Relaxed point defects in Ba3SnO4 (Pmn21)

Each is one defect in a periodic cell, named by the atoms that it adds and removes. Nearby atoms may have rearranged, and its site needn't be the most stable one. Unless it was free, the lattice is the bulk crystal's, which may come from another functional.

One O vacancy (Ba24O31Sn8, charge +3, atomic moments summing to 0.7 μB), relaxed in r2SCAN:
63
Lattice="0 0 -11.1465 10.4525 0 -5.5732 0 -11.1224 -5.5732" pbc="T T T"
Ba 7.952 -9.822 -19.479
Sn 10.395 -6.883 -19.427
O 10.417 -6.999 -17.413
O 5.285 -6.191 -17.009
Sn 5.288 -9.786 -16.661
Ba 10.361 -9.762 -16.652
O 7.412 -9.697 -16.729
Ba 7.842 -6.95 -16.599
O 7.639 -4.223 -16.647
Ba 10.363 -4.207 -16.626
O 5.211 -4.174 -14.701
O 5.153 -9.653 -14.629
O 0.134 -10.453 -14.264
O 2.201 -7.013 -13.957
Ba 5.187 -1.412 -13.967
Ba 7.813 -9.731 -13.921
Ba 5.162 -6.91 -13.91
O 7.602 -6.942 -13.887
Ba 2.574 -4.195 -13.939
Ba 7.84 -4.146 -13.907
O 7.644 -1.369 -13.839
Ba 2.633 -9.713 -13.641
O 0.084 -1.444 -11.858
Ba 10.412 -9.846 -11.262
O 5.264 -6.218 -11.285
Ba 7.946 -6.943 -11.234
Sn 5.469 -4.179 -11.158
Ba 10.388 -4.086 -11.242
O 5.184 -0.692 -11.225
O 7.836 -9.799 -11.093
O 2.384 -9.727 -11.075
Sn 5.567 -9.708 -11.127
Ba 2.624 -6.891 -11.128
O 2.384 -4.222 -11.095
O 7.659 -4.218 -11.087
Ba 2.686 -1.678 -11.112
Ba 7.816 -1.382 -11.142
O 5.379 -9.557 -9.094
O 5.294 -4.104 -9.118
Ba 2.722 -9.7 -8.554
O 10.426 -4.902 -8.609
O 0.053 -10.46 -8.478
Ba 5.38 -6.893 -8.45
O 8.121 -6.965 -8.358
O 0.056 -4.959 -8.395
Sn 0.249 -1.373 -8.361
Ba 5.188 -1.357 -8.363
Sn 0.304 -6.989 -8.342
O 2.549 -6.922 -8.299
Ba 2.725 -4.196 -8.3
Ba 7.909 -4.027 -8.34
O 2.433 -1.331 -8.29
O 7.659 -1.314 -8.287
O 0.134 -7.23 -6.306
O 0.036 -1.296 -6.316
Sn 5.453 -4.155 -5.593
O 5.274 -0.6 -5.633
Ba 2.674 -6.755 -5.544
O 2.401 -4.21 -5.52
Ba 2.678 -1.465 -5.547
Ba 7.88 -1.423 -5.545
Sn 0.243 -1.38 -2.758
O 2.438 -1.298 -2.678

One Ba vacancy (Ba23O32Sn8, charge -2), loosely relaxed in r2SCAN:
63
Lattice="0 0 -11.1465 10.4525 0 -5.5732 0 -11.1224 -5.5732" pbc="T T T"
Ba 7.988 -9.681 -19.581
O 5.219 -6.208 -16.826
Ba 10.384 -4.319 -16.803
O 2.911 -9.78 -16.651
Sn 5.08 -9.729 -16.72
Ba 7.807 -7.085 -16.699
O 7.993 -9.759 -16.61
O 7.641 -4.221 -16.631
O 5.251 -9.649 -14.662
O 5.269 -4.048 -14.677
Ba 2.512 -9.693 -14.044
Ba 5.213 -1.252 -13.991
Ba 8.06 -9.726 -13.88
Ba 5.248 -7.008 -13.924
Sn 0.207 -6.946 -13.904
Ba 2.713 -4.174 -13.885
Ba 7.873 -4.108 -13.912
O 7.684 -1.311 -13.88
O 0.04 -10.486 -13.842
O 2.461 -6.897 -13.83
O 7.71 -6.872 -13.838
O 0.061 -7.039 -11.859
Ba 0.086 -9.749 -11.252
O 5.196 -0.658 -11.284
O 5.288 -6.222 -11.238
Ba 2.482 -1.411 -11.153
Sn 5.267 -9.718 -11.128
O 7.534 -9.73 -11.091
Ba 8.004 -7.065 -11.113
Ba 2.707 -6.969 -11.101
Sn 5.487 -4.176 -11.143
Ba 10.395 -4.151 -11.123
Ba 7.88 -1.247 -11.139
O 2.616 -9.814 -10.978
O 2.424 -4.218 -11.039
O 7.662 -4.235 -11.043
O 5.177 -9.644 -9.065
O 5.257 -4.042 -9.111
O 0.028 -10.665 -8.744
O 0.024 -4.883 -8.609
Ba 5.205 -6.993 -8.379
Ba 2.659 -4.137 -8.358
Sn 0.194 -1.379 -8.379
Ba 5.207 -1.257 -8.407
Ba 2.423 -9.728 -8.272
Sn 0.177 -6.899 -8.327
O 2.435 -6.863 -8.287
O 7.671 -6.896 -8.255
Ba 7.846 -4.113 -8.311
O 2.438 -1.323 -8.321
O 7.674 -1.347 -8.296
O 0.047 -1.598 -6.364
O 0.053 -6.712 -6.312
O 5.243 -0.648 -5.708
Sn 5.452 -4.163 -5.565
Ba 2.671 -1.428 -5.566
Ba 8.043 -1.204 -5.583
Ba 2.558 -6.914 -5.538
O 2.431 -4.22 -5.445
O 0.031 -4.926 -2.898
Sn 0.207 -1.551 -2.931
O 2.44 -1.383 -2.746
O 0.018 -1.78 -0.925

One Sn vacancy (Ba24O32Sn7, charge -2), loosely relaxed in r2SCAN:
63
Lattice="0 0 -11.1465 10.4525 0 -5.5732 0 -11.1224 -5.5732" pbc="T T T"
Ba 7.86 -9.743 -19.501
O 5.266 -6.176 -16.911
Ba 10.418 -4.392 -16.864
Ba 7.914 -6.996 -16.83
O 2.43 -9.793 -16.654
Sn 5.413 -9.753 -16.735
O 7.65 -9.809 -16.657
Ba 10.429 -9.664 -16.709
O 7.664 -4.24 -16.642
O 5.283 -9.67 -14.698
O 5.317 -4.079 -14.697
O 0.013 -10.392 -14.134
Ba 5.363 -6.864 -14.043
Ba 5.169 -1.418 -13.997
Ba 7.881 -9.745 -13.911
Ba 2.647 -9.642 -13.945
O 2.841 -7.009 -13.917
Ba 2.607 -4.328 -13.893
Ba 7.983 -4.117 -13.909
O 7.641 -1.359 -13.864
O 7.891 -6.95 -13.79
Ba 10.43 -9.788 -11.284
O 0.024 -7.039 -11.315
O 5.283 -6.19 -11.308
O 5.237 -0.664 -11.304
Sn 5.424 -9.755 -11.166
Ba 2.614 -7.008 -11.236
Sn 5.412 -4.157 -11.169
Ba 2.6 -1.475 -11.17
O 2.441 -9.81 -11.07
O 7.664 -9.826 -11.086
Ba 7.873 -6.964 -11.069
O 2.435 -4.195 -11.05
O 7.645 -4.209 -11.078
Ba 7.911 -1.398 -11.136
Ba 10.426 -4.206 -11.004
O 5.254 -9.653 -9.131
O 5.216 -4.07 -9.132
O 0.042 -10.414 -8.472
Sn 0.217 -1.336 -8.453
Ba 5.157 -6.884 -8.446
O 0.014 -4.981 -8.4
Ba 5.144 -1.385 -8.419
Ba 2.654 -9.691 -8.343
O 7.634 -7.02 -8.336
O 2.499 -6.926 -8.263
Ba 2.562 -4.233 -8.345
Ba 7.891 -4.165 -8.324
O 7.602 -1.397 -8.285
O 2.406 -1.327 -8.325
Sn 0.078 -7.015 -8.196
O 0.006 -1.504 -6.443
O 0.027 -6.96 -6.038
O 5.245 -0.667 -5.718
Sn 5.446 -4.15 -5.59
Ba 2.601 -1.415 -5.571
Ba 7.918 -1.44 -5.587
Ba 2.65 -6.957 -5.486
O 2.447 -4.194 -5.499
Sn 0.208 -1.388 -2.889
O 0.021 -4.295 -2.812
O 2.437 -1.377 -2.743
O 0.012 -1.425 -0.851

One Sn vacancy (Ba24O32Sn7, charge -1, atomic moments summing to 0.7 μB), relaxed in r2SCAN:
63
Lattice="0 0 -11.1465 10.4525 0 -5.5732 0 -11.1224 -5.5732" pbc="T T T"
Ba 7.859 -9.778 -19.501
O 5.272 -6.2 -16.864
Ba 10.438 -9.618 -16.79
Ba 7.93 -6.99 -16.844
O 2.418 -9.817 -16.661
Sn 5.43 -9.751 -16.721
O 7.661 -9.809 -16.659
Ba 10.427 -4.321 -16.738
O 7.647 -4.237 -16.642
O 5.306 -9.684 -14.68
O 5.286 -4.051 -14.688
O 0.018 -10.411 -14.089
O 2.88 -6.995 -13.972
Ba 5.395 -6.926 -14.04
O 10.42 -4.976 -13.954
Ba 5.121 -1.356 -13.979
Ba 7.891 -9.861 -13.919
Ba 2.674 -9.632 -13.944
Ba 2.667 -4.349 -13.908
Ba 7.897 -4.06 -13.905
O 7.589 -1.359 -13.872
Sn 10.247 -7.013 -13.774
O 8.037 -6.923 -13.819
O 10.389 -6.976 -11.626
O 5.29 -6.167 -11.369
O 0.03 -6.926 -11.339
O 5.246 -0.659 -11.295
Sn 5.404 -9.76 -11.153
Ba 10.423 -9.807 -11.229
Ba 2.632 -6.967 -11.197
Sn 5.428 -4.144 -11.164
O 2.445 -9.83 -11.094
O 7.65 -9.831 -11.084
O 2.445 -4.187 -11.054
O 7.66 -4.216 -11.066
Ba 10.42 -4.239 -11.138
Ba 2.632 -1.459 -11.143
Ba 7.912 -1.395 -11.128
Ba 7.813 -6.994 -11.027
O 5.233 -9.697 -9.112
O 5.246 -4.08 -9.126
O -0.001 -10.556 -8.624
Ba 2.559 -9.638 -8.391
O 7.778 -6.989 -8.357
Ba 5.238 -6.949 -8.401
Sn 0.243 -1.357 -8.424
Ba 5.154 -1.406 -8.421
O 2.713 -6.947 -8.333
Ba 2.607 -4.313 -8.348
Ba 7.862 -4.182 -8.326
O 7.653 -1.44 -8.304
O 2.41 -1.337 -8.317
O 0.007 -1.564 -6.408
O 10.45 -1.36 -6.346
O 5.236 -0.668 -5.753
Ba 2.641 -6.994 -5.551
Sn 5.421 -4.169 -5.579
Ba 2.6 -1.427 -5.569
Ba 7.868 -1.447 -5.556
O 2.432 -4.247 -5.48
O 0.038 -3.672 -2.809
Sn 0.223 -1.512 -2.78
O 2.356 -1.465 -2.754

One interstitial O atom (Ba24O33Sn8, charge -2), relaxed in r2SCAN:
65
Lattice="0 0 -11.1465 10.4525 0 -5.5732 0 -11.1224 -5.5732" pbc="T T T"
O 10.448 -10.505 -19.685
Ba 7.945 -9.714 -19.425
O 5.287 -6.103 -16.857
Ba 10.435 -9.807 -16.673
Sn 5.539 -9.617 -16.665
Ba 8.057 -6.85 -16.66
O 7.733 -4.175 -16.724
O 2.375 -9.654 -16.579
O 7.706 -9.734 -16.561
O 5.307 -3.831 -14.892
O 5.279 -9.692 -14.627
Ba 5.162 -7.026 -14.39
O 10.449 -4.964 -14.229
O 2.35 -6.933 -13.985
Ba 5.206 -1.318 -13.956
Ba 2.54 -9.683 -13.882
O 7.593 -6.966 -13.875
Sn 0.139 -6.947 -13.917
Ba 2.844 -4.264 -13.929
Ba 7.958 -9.655 -13.841
Ba 7.771 -4.161 -13.85
O 7.701 -1.344 -13.812
O 4.892 -5.913 -12.286
O 0.153 -7.038 -11.858
O 0.077 -1.429 -11.781
O 10.411 -1.372 -11.778
O 5.264 -0.431 -11.471
Ba 0.07 -4.171 -11.251
Ba 7.326 -6.723 -11.21
Sn 4.899 -4.047 -11.209
Ba 10.355 -9.679 -11.141
Ba 2.836 -6.987 -11.142
O 2.619 -4.251 -11.145
O 7.95 -4.166 -11.14
Ba 7.717 -1.488 -11.054
O 2.456 -9.802 -10.987
O 7.611 -9.773 -11.017
Sn 5.428 -9.733 -10.988
Ba 2.791 -1.322 -10.97
O 5.363 -5.388 -9.695
O 4.587 -2.804 -9.539
O 5.275 -9.693 -8.952
Ba 7.585 -4.234 -8.506
O 0.047 -10.519 -8.449
Sn 0.186 -6.97 -8.365
O 10.424 -4.912 -8.445
Ba 2.807 -4.173 -8.361
Ba 2.611 -9.786 -8.272
O 2.385 -6.959 -8.293
Sn 0.163 -1.421 -8.254
O 7.687 -1.326 -8.195
Ba 5.177 -7.182 -8.064
O 7.684 -6.992 -8.105
O 2.328 -1.237 -8.12
Ba 5.21 -1.006 -8.113
O 0.001 -6.964 -6.313
Sn 5.477 -4.079 -5.728
Ba 2.55 -6.947 -5.58
Ba 0.015 -4.247 -5.549
O 2.58 -4.188 -5.543
Ba 2.619 -1.455 -5.475
Ba 7.953 -1.442 -5.489
O 5.247 -0.638 -5.475
Sn 0.226 -1.446 -2.682
O 2.435 -1.369 -2.635

One interstitial O atom (Ba24O33Sn8, charge -1, atomic moments summing to 0.7 μB), relaxed in r2SCAN:
65
Lattice="0 0 -11.1465 10.4525 0 -5.5732 0 -11.1224 -5.5732" pbc="T T T"
Ba 7.982 -9.687 -19.433
O 5.226 -6.102 -16.701
O 7.665 -4.174 -16.737
O 7.738 -9.757 -16.57
Sn 5.562 -9.682 -16.65
O 2.398 -9.622 -16.599
Ba 8.068 -6.866 -16.611
O 5.227 -3.559 -15.001
O 5.322 -9.774 -14.616
Ba 5.125 -7.163 -14.367
O 10.367 -4.956 -14.238
O 0.03 -10.545 -14.125
Ba 5.22 -1.179 -13.967
Ba 2.546 -9.722 -13.899
O 7.565 -7.013 -13.869
Sn 0.164 -6.945 -13.85
O 2.364 -6.924 -13.908
Ba 2.883 -4.223 -13.939
Ba 7.607 -4.206 -13.902
Ba 7.999 -9.705 -13.845
O 7.712 -1.355 -13.757
O 4.979 -5.55 -12.588
O 0.173 -6.942 -11.791
O 10.316 -6.896 -11.848
O 0.102 -1.383 -11.769
O 5.292 -0.513 -11.393
Ba 7.465 -6.853 -11.213
Ba 0.083 -4.168 -11.229
O 7.467 -4.15 -11.167
Ba 0.033 -9.78 -11.124
Ba 10.388 -9.763 -11.147
Ba 2.935 -6.929 -11.149
O 2.659 -4.15 -11.138
Sn 5.163 -4.153 -11.135
Ba 10.322 -4.173 -11.135
O 2.505 -9.757 -11.02
Sn 5.436 -9.685 -11.013
O 7.636 -9.734 -11.003
Ba 2.824 -1.389 -10.993
Ba 7.76 -1.432 -11.033
O 5.187 -5.739 -9.871
O 5.011 -3.02 -9.487
O 5.283 -9.636 -8.976
O 0.074 -10.543 -8.515
O 10.378 -4.928 -8.504
Ba 2.818 -4.191 -8.388
Ba 7.587 -4.239 -8.448
Ba 2.592 -9.746 -8.3
Sn 0.133 -6.95 -8.334
Sn 0.179 -1.46 -8.257
O 2.326 -6.922 -8.243
O 2.39 -1.32 -8.175
O 7.654 -6.965 -8.058
O 7.719 -1.332 -8.124
Ba 5.229 -1.052 -8.121
Ba 5.154 -7.208 -7.95
O 0.01 -1.376 -6.204
Sn 5.471 -4.093 -5.759
O 2.347 -4.173 -5.607
Ba 2.432 -6.881 -5.533
Ba 2.654 -1.485 -5.467
Ba 7.946 -1.429 -5.456
O 5.279 -0.584 -5.517
Sn 0.24 -1.458 -2.674
O 2.446 -1.356 -2.622

One interstitial Ba atom (Ba25O32Sn8, charge +2), loosely relaxed in r2SCAN:
65
Lattice="0 0 -11.1465 10.4525 0 -5.5732 0 -11.1224 -5.5732" pbc="T T T"
Ba 7.907 -9.541 -19.422
O 10.224 -10.67 -18.992
O 2.051 -9.422 -16.955
Sn 5.403 -9.56 -16.837
O 5.331 -6.184 -16.766
O 7.554 -9.656 -16.666
Ba 8.012 -6.935 -16.67
O 7.738 -4.201 -16.617
Ba 10.397 -9.743 -16.544
O 5.189 -9.631 -14.8
O 5.382 -4.102 -14.626
Ba 5.397 -1.396 -14.155
Ba 7.582 -9.806 -14.01
Ba 5.245 -6.86 -14.049
Ba 2.75 -4.249 -14.047
Sn 0.325 -7.14 -13.948
O 2.498 -6.999 -13.883
Ba 7.999 -4.364 -13.881
O 7.694 -7.127 -13.774
O 7.898 -1.508 -13.623
Ba 3.002 -9.664 -13.491
Sn 9.958 -1.573 -13.297
Ba 10.131 -9.144 -12.033
O 0.117 -7.129 -11.92
O 0.19 -1.553 -11.771
O 5.255 -0.411 -11.722
Ba 0.056 -4.273 -11.484
O 5.305 -6.204 -11.376
Ba 3.164 -1.802 -11.347
O 10.16 -1.485 -11.287
O 2.539 -4.283 -11.207
Sn 5.561 -9.737 -11.112
Ba 2.74 -6.938 -11.082
Ba 7.798 -6.911 -11.066
Sn 5.471 -4.205 -11.11
O 7.751 -9.855 -11.032
O 2.487 -9.767 -10.992
O 7.632 -4.248 -11.026
Ba 10.377 -4.186 -10.963
Ba 7.56 -1.37 -10.889
Ba 0.974 -0.003 -9.946
O 5.365 -9.529 -9.119
O 5.238 -4.161 -9.063
O 0.015 -4.958 -9.01
O 2.733 -1.192 -8.657
O 0.076 -10.632 -8.492
Sn 0.334 -6.866 -8.51
O 2.456 -6.742 -8.351
Ba 2.432 -4.032 -8.389
Ba 2.821 -9.821 -8.315
Ba 5.155 -6.821 -8.271
Ba 7.92 -4.237 -8.318
O 7.655 -6.879 -8.231
O 7.633 -1.406 -8.188
Ba 5.159 -1.676 -8.029
O 0.016 -6.59 -6.484
Ba 2.624 -6.911 -5.582
O 2.416 -4.034 -5.579
Ba 8.027 -1.411 -5.626
O 5.278 -0.653 -5.593
Sn 5.558 -4.167 -5.525
Ba 2.532 -1.385 -5.532
O 0.105 -5.12 -2.991
O 2.57 -1.413 -2.801
Sn 0.32 -1.505 -2.704

One interstitial Sn atom (Ba24O32Sn9, charge +4), loosely relaxed in r2SCAN:
65
Lattice="0 0 -11.1465 10.4525 0 -5.5732 0 -11.1224 -5.5732" pbc="T T T"
O 10.346 -10.392 -19.468
Ba 7.786 -9.53 -19.436
O 10.427 -7.286 -17.68
Ba 10.268 -4.744 -17.319
Ba 7.636 -6.975 -16.784
Sn 5.463 -9.575 -16.662
O 7.76 -4.236 -16.677
O 2.515 -9.746 -16.618
O 7.643 -9.715 -16.572
Ba 10.336 -9.707 -16.559
O 5.223 -10.002 -14.678
O 5.359 -4.378 -14.683
Ba 5.333 -1.377 -14.205
Sn 0.24 -7.155 -14.144
Ba 7.917 -4.368 -13.956
Ba 2.743 -4.231 -14.022
Ba 2.602 -9.848 -13.913
Ba 7.883 -9.725 -13.863
O 2.424 -7.053 -13.917
O 7.631 -6.975 -13.911
Ba 5.179 -7.04 -13.835
O 7.899 -1.333 -13.799
Sn 9.882 -1.15 -13.556
O 5.398 -0.321 -11.858
O 10.229 -1.359 -11.616
O 5.173 -6.158 -11.326
Sn 5.469 -4.141 -11.257
O 0.318 -1.522 -11.349
Ba 2.603 -7.141 -11.181
Ba 8.016 -6.972 -11.194
O 7.607 -4.232 -11.207
Ba 10.449 -4.155 -11.159
Ba 3.144 -1.252 -11.242
O 2.382 -9.73 -11.052
Sn 5.491 -9.713 -11.148
O 7.677 -9.814 -11.049
Ba 7.609 -1.348 -10.908
O 2.027 -3.873 -10.75
Sn 0.911 -2.728 -9.554
O 5.359 -3.902 -9.229
O 5.272 -9.639 -9.12
Ba 5.226 -6.967 -8.684
O 2.434 -1.771 -8.569
Sn 0.356 -6.684 -8.451
Ba 7.802 -4.191 -8.462
O 7.674 -6.874 -8.387
O 0.324 -4.481 -8.442
Ba 2.752 -9.745 -8.296
O 2.457 -6.947 -8.349
O 0.089 -10.593 -8.186
O 7.635 -1.376 -8.216
Ba 5.166 -1.355 -8.147
Ba 3.148 -4.39 -7.945
O 0.12 -6.791 -6.45
O 5.15 -5.947 -6.21
Ba 7.962 -1.433 -5.674
O 5.225 -0.613 -5.653
Ba 2.742 -7.034 -5.553
Ba 0.027 -9.799 -5.548
Sn 5.551 -4.077 -5.541
Ba 2.531 -1.324 -5.537
O 2.492 -3.998 -5.395
O 0.09 -5.111 -3.132
O 2.522 -1.388 -2.719
Sn 0.373 -1.481 -2.439

One interstitial Sn atom (Ba24O32Sn9, charge +2), loosely relaxed in r2SCAN:
65
Lattice="0 0 -11.1465 10.4525 0 -5.5732 0 -11.1224 -5.5732" pbc="T T T"
O 10.204 -11.062 -20.016
Ba 7.801 -9.638 -19.419
O 5.32 -6.114 -16.872
Sn 5.32 -9.535 -16.677
O 7.437 -9.423 -16.702
Ba 7.938 -6.803 -16.696
O 7.673 -4.055 -16.584
Ba 10.371 -9.425 -16.528
O 2.176 -10.654 -16.128
O 5.413 -10.395 -14.824
O 5.232 -4.172 -14.615
Ba 5.383 -1.398 -14.469
Ba 2.497 -4.102 -14.094
O 10.429 -10.463 -14.044
Ba 5.147 -6.725 -13.966
Ba 7.79 -9.598 -13.934
Sn 0.285 -7.101 -13.886
O 2.454 -6.946 -13.928
Ba 7.854 -4.338 -13.864
Ba 2.991 -9.707 -13.77
O 7.6 -6.969 -13.835
O 7.807 -1.484 -13.666
Sn 9.77 -1.619 -13.232
O 5.319 -0.108 -12.2
O 0.126 -6.824 -11.864
Ba 3.288 -1.642 -11.765
Ba 10.447 -9.676 -11.395
O 9.852 -0.729 -11.447
Sn 5.564 -9.608 -11.25
O 5.359 -6.142 -11.318
Ba 10.328 -4.406 -11.253
O 2.608 -4.282 -11.248
Ba 0.113 -4.165 -11.194
O 2.393 -9.751 -11.078
O 7.744 -9.71 -11.102
Ba 7.88 -6.982 -11.059
Ba 2.766 -6.899 -11.135
O 7.676 -4.179 -10.995
Sn 5.504 -4.137 -11.047
Ba 7.36 -1.201 -10.929
Sn 1.277 -1.153 -9.623
O 5.33 -9.34 -9.259
O 5.319 -4.153 -8.994
O 0.039 -4.981 -8.634
Ba 2.817 -9.835 -8.49
Sn 0.297 -6.988 -8.381
Ba 5.188 -6.798 -8.365
Ba 2.597 -4.053 -8.389
Sn 10.173 -1.378 -8.409
O 2.452 -6.898 -8.284
Ba 8.001 -4.263 -8.317
O 7.681 -6.946 -8.244
O 8.016 -1.34 -8.199
O 2.723 -1.194 -8.078
Ba 5.294 -1.563 -8.028
O 0.081 -6.995 -6.323
O 5.409 -0.511 -5.727
Ba 2.692 -6.795 -5.576
O 2.371 -4.234 -5.63
Sn 5.465 -4.103 -5.524
Ba 2.186 -1.323 -5.533
Ba 8.081 -1.319 -5.478
O 0.023 -5.125 -3.166
O 2.882 -1.361 -3.056
O 0.017 -1.474 -0.8

One interstitial Sn atom (Ba24O32Sn9, charge +3, atomic moments summing to 0.7 μB), loosely relaxed in r2SCAN:
65
Lattice="0 0 -11.1465 10.4525 0 -5.5732 0 -11.1224 -5.5732" pbc="T T T"
O 10.407 -10.43 -19.523
Ba 7.893 -9.525 -19.431
O 10.379 -7.084 -17.653
Ba 10.246 -4.454 -17.574
Ba 7.659 -6.952 -16.81
Sn 5.379 -9.608 -16.663
O 7.755 -4.251 -16.725
O 2.53 -9.786 -16.552
O 7.59 -9.728 -16.594
Ba 10.355 -9.607 -16.561
O 5.403 -4.464 -14.714
O 5.235 -9.799 -14.618
Sn 0.233 -7.144 -14.113
Ba 2.797 -4.215 -14.094
Ba 5.34 -1.341 -14.106
Ba 7.971 -4.361 -13.992
Ba 2.582 -9.764 -13.872
Ba 7.914 -9.667 -13.872
O 2.423 -7.032 -13.896
O 7.654 -6.941 -13.86
Ba 5.193 -7.07 -13.725
O 7.901 -1.23 -13.749
Sn 9.931 -1.172 -13.479
O 0.207 -1.401 -11.791
O 5.253 -0.444 -11.616
O 10.238 -1.179 -11.494
O 7.6 -4.215 -11.264
Sn 5.456 -4.121 -11.338
Ba 8.091 -6.935 -11.158
O 5.169 -6.142 -11.216
Ba 2.886 -1.39 -11.202
O 2.398 -9.666 -11.057
Sn 5.536 -9.729 -11.115
Ba 2.505 -6.949 -11.128
O 7.714 -9.801 -11.041
Ba 7.613 -1.338 -10.879
O 2.008 -4.163 -10.672
O 5.334 -3.659 -9.355
Sn 0.786 -3.122 -9.366
O 5.347 -9.761 -9.064
Ba 5.222 -7.124 -8.685
Ba 7.644 -4.188 -8.518
O 2.318 -2.012 -8.496
O 0.103 -10.476 -8.411
O 7.663 -6.856 -8.408
Sn 0.405 -6.818 -8.358
Ba 2.749 -9.785 -8.322
O 2.516 -7.041 -8.293
O 7.591 -1.34 -8.19
Ba 5.126 -1.24 -8.219
O 0.461 -4.711 -8.066
Ba 3.278 -4.457 -7.923
O 0.164 -7.104 -6.378
O 5.187 -5.902 -6.31
O 5.236 -0.613 -5.666
Ba 0.047 -9.823 -5.607
Ba 0.007 -4.024 -5.562
Sn 5.579 -4.049 -5.553
Ba 8.001 -1.424 -5.646
Ba 2.576 -1.299 -5.584
Ba 2.761 -7.06 -5.545
O 2.532 -3.999 -5.407
O 0.091 -5.128 -3.281
O 2.544 -1.404 -2.805
Sn 0.312 -1.391 -2.704

One interstitial Sn atom (Ba24O32Sn9, charge +1, atomic moments summing to 0.6 μB), loosely relaxed in r2SCAN:
65
Lattice="0 0 -11.1465 10.4525 0 -5.5732 0 -11.1224 -5.5732" pbc="T T T"
O 10.205 -10.992 -20.175
Ba 7.922 -9.694 -19.406
O 5.312 -6.11 -16.88
Sn 5.363 -9.577 -16.694
O 7.48 -9.455 -16.668
Ba 7.909 -6.81 -16.679
O 7.663 -4.081 -16.575
Ba 10.365 -9.374 -16.509
O 2.209 -10.627 -16.183
O 5.347 -10.172 -14.733
O 5.209 -4.171 -14.615
Ba 5.358 -1.36 -14.453
O 10.414 -10.466 -14.051
Ba 2.486 -4.07 -14.104
Ba 7.778 -9.598 -13.915
Sn 0.264 -7.051 -13.868
O 2.444 -6.913 -13.923
Ba 5.156 -6.744 -13.943
Ba 7.832 -4.323 -13.853
O 7.822 -1.385 -13.859
Ba 2.907 -9.692 -13.786
O 7.606 -6.967 -13.812
Sn 9.76 -1.727 -13.283
O 5.397 -0.254 -12.034
O 0.104 -6.801 -11.844
Ba 3.288 -1.688 -11.774
O 9.954 -0.564 -11.648
O 5.338 -6.182 -11.288
Ba 10.319 -4.411 -11.253
O 2.615 -4.311 -11.255
Sn 5.539 -9.626 -11.203
Ba 0.113 -4.147 -11.164
O 7.725 -9.72 -11.097
Ba 2.747 -6.89 -11.117
O 2.391 -9.718 -11.038
Ba 7.879 -6.995 -11.043
Sn 5.502 -4.175 -11.005
Ba 7.527 -1.289 -10.984
O 7.651 -4.271 -10.911
Sn 1.27 -1.159 -9.621
O 5.341 -9.468 -9.187
O 5.277 -4.18 -8.958
O 0.036 -4.981 -8.605
Ba 2.767 -9.844 -8.45
Sn 10.159 -1.38 -8.461
Sn 0.308 -6.977 -8.354
Ba 5.2 -6.871 -8.353
Ba 2.604 -4.045 -8.37
O 2.464 -6.883 -8.273
Ba 7.97 -4.27 -8.28
O 7.999 -1.312 -8.265
O 7.693 -6.944 -8.225
Ba 5.31 -1.5 -8.102
O 2.758 -1.17 -8.103
O 0.088 -7.002 -6.3
Ba 0.007 -9.687 -5.819
O 5.385 -0.527 -5.764
Ba 2.704 -6.793 -5.576
O 2.37 -4.246 -5.626
Ba 2.172 -1.273 -5.569
Sn 5.458 -4.093 -5.523
Ba 8.095 -1.322 -5.485
O 0.007 -5.071 -3.115
O 2.83 -1.323 -3.069
O 0.007 -1.563 -0.881

O in place of one Ba atom (Ba23O33Sn8, charge +2), loosely relaxed in r2SCAN:
64
Lattice="0 0 -11.1465 10.4525 0 -5.5732 0 -11.1224 -5.5732" pbc="T T T"
O 10.45 -10.776 -20.238
Ba 8.139 -9.658 -19.595
Sn 10.42 -6.673 -19.359
O 10.409 -7.174 -17.442
O 3.29 -9.333 -16.969
O 7.204 -3.991 -16.954
O 7.076 -9.358 -16.881
O 5.181 -6.383 -16.8
Ba 10.293 -4.086 -16.796
Ba 10.316 -9.667 -16.584
Ba 7.871 -6.836 -16.594
Sn 5.168 -9.853 -16.475
O 0.044 -8.032 -15.178
O 5.067 -9.631 -14.509
O 5.282 -4.153 -14.527
O 10.432 -5.097 -14.437
Ba 5.236 -1.344 -13.977
Ba 7.798 -9.683 -13.873
Ba 2.262 -9.597 -13.908
O 7.602 -6.886 -13.933
O 2.229 -6.721 -13.871
O 7.711 -1.334 -13.875
Ba 2.576 -4.064 -13.837
Ba 5.15 -6.948 -13.746
Ba 8.053 -4.171 -13.739
O 10.417 -0.934 -11.99
O 5.198 -0.666 -11.284
O 2.308 -9.665 -11.204
Ba 2.622 -6.902 -11.172
O 2.289 -4.1 -11.175
Ba 7.938 -1.409 -11.177
Sn 5.539 -9.719 -11.069
O 7.754 -9.734 -11.143
Ba 8.257 -6.814 -11.146
O 5.288 -6.217 -11.126
Sn 5.402 -4.165 -11.055
O 7.559 -4.098 -11.138
Ba 2.631 -1.494 -11.098
O 5.41 -9.528 -9.011
O 5.243 -4.055 -8.979
Sn 0.314 -7.068 -8.632
O 0.022 -10.439 -8.536
Ba 2.754 -9.639 -8.52
Ba 8.012 -3.882 -8.536
O 2.566 -6.848 -8.393
Ba 5.39 -6.794 -8.433
Ba 2.476 -4.171 -8.42
Sn 0.157 -1.508 -8.363
O 7.58 -1.175 -8.36
O 8.216 -6.701 -8.311
O 2.377 -1.289 -8.34
Ba 5.107 -1.405 -8.17
O 0.095 -7.269 -6.667
Ba 0.078 -9.808 -5.866
O 3.546 -3.75 -5.931
Ba 2.47 -1.282 -5.589
Ba 2.353 -6.805 -5.527
Ba 7.954 -1.313 -5.484
O 5.29 -0.663 -5.53
Sn 5.303 -4.418 -5.343
Sn 0.245 -1.35 -2.837
O 0.043 -4.701 -2.69
O 2.435 -1.232 -2.708
O 0.049 -1.49 -0.8
